Relaxed surfaces of AgCu2PS4 (I-4)

Miller indices refer to the conventional cell with roughly a = 5.3 Å, c = 10.5 Å. A slab's termination, or an adsorbate's site, needn't be the most stable one. Unless it was free, the lattice is the bulk crystal's, which may come from another functional.

A (101) slab (6 Ag, 12 Cu, 6 P and 24 S atoms), relaxed in r2SCAN with the first 18 atoms held:
48
Lattice="6.5208 0 0 -2.2665 9.6366 0 0 0 28.5778" pbc="T T F"
Cu 1.133 2.378 11.926
Cu 3.26 7.197 11.926
S 0.084 4.296 12.763
S 2.211 9.114 12.763
Cu 4.394 3.818 13.107
Cu 0 8.636 13.107
S 0.958 0.798 13.644
S 3.085 5.616 13.644
P 5.527 0.439 14.289
P 1.133 5.257 14.289
S 4.628 2.26 14.767
S 0.234 7.078 14.767
Ag 2.267 1.878 15.47
Ag 4.394 6.696 15.47
S 1.13 4.038 15.982
S 3.258 8.856 15.982
Cu 5.527 3.317 16.652
Cu 1.133 8.136 16.652
S 2.069 3.661 7.963
S 4.222 8.329 7.967
Cu 2.736 1.653 8.214
S 5.081 4.588 8.697
S 0.673 9.231 8.689
Cu 0.141 3.069 8.991
Cu 2.35 7.867 9.023
P -1.288 9.031 9.534
P 3.238 4.31 9.572
S 0.152 1.229 10.205
S 2.271 6.047 10.231
Ag 4.2 0.773 10.534
Ag -0.198 5.569 10.579
S 3.278 3.025 11.235
S -1.126 7.831 11.243
S 2.358 0.433 17.523
S 4.445 5.209 17.467
Cu 2.233 4.71 17.882
Cu -2.121 9.564 17.867
S 0.905 6.535 18.319
S 5.35 1.739 18.358
P 3.386 1.48 19.032
P -1.044 6.113 19.041
S 4.43 7.921 19.46
S 2.547 3.247 19.586
Ag 0.127 3.201 19.825
Ag 1.99 7.937 19.982
Cu -0.514 8.971 20.435
S -0.985 5.169 20.786
S 3.501 0.471 20.883

A (101) slab (3 Ag, 6 Cu, 3 P and 12 S atoms), relaxed in r2SCAN with the first 8 atoms held:
24
Lattice="5.267 0 0 -2.6335 5.9653 0 0 0 27.7409" pbc="T T F"
S -1.33 4.307 11.926
Cu 0 2.478 12.271
S 4.15 0.554 12.807
P 2.633 4.879 13.452
S 1.33 3.321 13.93
Ag 2.633 1.315 14.633
S -1.517 5.369 15.145
Cu 0 3.716 15.815
S 1.229 0.494 7.22
S -0.943 2.78 7.862
Cu -0.24 4.837 8.209
P 0.091 1.199 8.685
S 1.441 5.618 9.418
Ag 2.831 3.557 9.624
S 1.179 1.814 10.427
Cu 2.566 0.111 11.061
S 3.95 1.978 16.691
Cu -0.008 0.129 16.975
S 1.5 4.161 17.547
P 2.619 2.504 18.192
S 1.417 0.793 18.667
Ag -0.204 4.544 19.232
Cu -0.136 1.822 19.695
S 3.391 2.968 20.138

A (112) slab (4 Ag, 8 Cu, 4 P and 16 S atoms), relaxed in r2SCAN with the first 12 atoms held:
32
Lattice="6.5208 0 0 0 7.4486 0 0 0 26.44" pbc="T T F"
Cu 4.394 0 11.043
P 1.133 1.862 11.043
Ag 4.394 3.724 11.043
Cu 1.133 5.586 11.043
S 1.13 1.994 13.126
S 4.628 7.297 13.314
S 0.958 5.455 13.374
S 4.477 3.875 13.531
Ag 2.267 0 14.1
Cu 5.527 1.862 14.1
Cu 2.267 3.724 14.1
P 5.527 5.586 14.1
S 2.751 7.281 6.996
S 2.449 3.878 7.198
S 5.4 5.369 7.184
P 3.48 5.558 7.955
Ag 0.492 7.089 8.007
Cu 2.808 1.8 8.097
Cu 0.448 4.17 8.154
S 3.296 5.713 10.043
S 0.23 3.574 10.274
S 0.069 0.176 10.408
S 3.076 1.729 10.35
S 5.564 5.75 16.175
S 5.242 1.84 16.381
S 2.436 3.628 16.397
Cu 0.144 0.196 16.58
Cu 3.362 5.666 16.571
S 2.294 0.165 16.699
Ag 0.13 3.677 17.061
P 3.372 1.936 17.349
S 3.473 2.109 19.256

A (213) slab (6 Ag, 12 Cu, 6 P and 24 S atoms), relaxed in r2SCAN with the first 19 atoms held:
48
Lattice="6.5208 0 0 2.1271 11.5836 0 0 0 27.2737" pbc="T T F"
S 0.958 3.839 11.397
Cu 2.267 1.979 11.641
S 4.628 5.633 11.826
P 5.527 3.775 12.133
S 7.651 7.751 12.21
Ag 2.267 5.571 12.624
Cu 5.527 7.367 13.116
S 4.477 9.459 13.097
S 7.479 11.024 13.363
Cu 2.267 9.163 13.607
S 2.501 1.234 13.792
P 5.527 10.959 14.099
S 5.524 3.352 14.176
Ag 6.66 1.172 14.59
Cu 3.4 2.968 15.082
S 2.35 5.06 15.063
S 5.351 6.625 15.329
Cu 6.66 4.764 15.573
S 2.501 8.418 15.758
S 2.481 11.314 7.097
S 3.314 1.105 7.442
S 0.687 3.036 7.744
Cu 7.011 11.303 8.121
P 1.365 1.079 8.167
Ag 4.935 2.578 8.608
S 6.625 6.736 8.965
S 3.029 8.102 9.246
Cu 7.155 4.581 9.298
Cu 4.629 6.806 9.943
S 6.773 9.99 9.897
P 7.687 8.11 10.117
S 1.247 0.549 10.246
Ag 4.339 9.801 10.469
Cu 5.601 0.223 11.028
S 4.474 2.321 11.09
P 3.415 6.565 16.065
S 5.575 10.557 16.176
Ag 6.684 8.382 16.287
Cu 3.397 10.32 16.508
Cu 4.505 0.723 17.041
S 0.132 0.515 17.126
S 3.095 2.351 17.304
S 6.664 3.842 17.745
P 1.194 2.011 18.221
Cu 1.723 5.21 18.186
S 3.432 6.497 18.168
Ag 4.303 4.188 18.399
S 1.315 1.675 20.106
